Relaxed crystal structures

HgCdTeS (R3m), relaxed in HSE06+D3:
{"group": "R3m", "cell": {"a": 4.333, "c": 21.311}, "sites": [["Hg", "3a", 0, 0, 0], ["Cd", "3a", 0, 0, 0.4822], ["Te", "3a", 0, 0, 0.6137], ["S", "3a", 0, 0, 0.1183]]}

BaSrTeS (R3m), relaxed in HSE06+D3:
{"group": "R3m", "cell": {"a": 4.529, "c": 22.408}, "sites": [["Ba", "3a", 0, 0, 0], ["Sr", "3a", 0, 0, 0.4843], ["Te", "3a", 0, 0, 0.2374], ["S", "3a", 0, 0, 0.746]]}

BaCdOTe (R3m), relaxed in HSE06+D3:
{"group": "R3m", "cell": {"a": 4.359, "c": 19.718}, "sites": [["Ba", "3a", 0, 0, 0], ["Cd", "3a", 0, 0, 0.1967], ["Te", "3a", 0, 0, 0.8021], ["O", "3a", 0, 0, 0.3035]]}

SrLaPTe (R3m), relaxed in HSE06+D3:
{"group": "R3m", "cell": {"a": 4.379, "c": 22.038}, "sites": [["La", "3a", 0, 0, 0], ["Sr", "3a", 0, 0, 0.4803], ["Te", "3a", 0, 0, 0.2404], ["P", "3a", 0, 0, 0.7331]]}

LaMgNTe (R3m), relaxed in HSE06+D3:
{"group": "R3m", "cell": {"a": 4.076, "c": 19.239}, "sites": [["La", "3a", 0, 0, 0], ["Mg", "3a", 0, 0, 0.2003], ["Te", "3a", 0, 0, 0.7955], ["N", "3a", 0, 0, 0.3024]]}

CaLaPTe (R3m), relaxed in HSE06+D3:
{"group": "R3m", "cell": {"a": 4.299, "c": 21.246}, "sites": [["La", "3a", 0, 0, 0], ["Ca", "3a", 0, 0, 0.479], ["Te", "3a", 0, 0, 0.2351], ["P", "3a", 0, 0, 0.7369]]}

SrLaAsTe (R3m), relaxed in HSE06+D3:
{"group": "R3m", "cell": {"a": 4.441, "c": 22.159}, "sites": [["La", "3a", 0, 0, 0], ["Sr", "3a", 0, 0, 0.4836], ["Te", "3a", 0, 0, 0.2421], ["As", "3a", 0, 0, 0.7355]]}

SrLaPTe (Pmmn), relaxed in HSE06+D3:
{"group": "Pmmn", "origin": 1, "cell": {"a": 6.232, "b": 4.377, "c": 8.944}, "sites": [["La", "2a", 0, 0, 0.8939], ["Sr", "2a", 0, 0, 0.349], ["P", "2b", 0, 0.5, 0.1068], ["Te", "2b", 0, 0.5, 0.6235]]}

SrLaPTe (P4/nmm), relaxed in HSE06+D3:
{"group": "P4/nmm", "origin": 1, "cell": {"a": 4.408, "c": 12.531}, "sites": [["La", "2c", 0, 0.5, 0.114], ["Te", "2c", 0, 0.5, 0.3743], ["Sr", "2c", 0, 0.5, 0.6399], ["P", "2c", 0, 0.5, 0.8834]]}
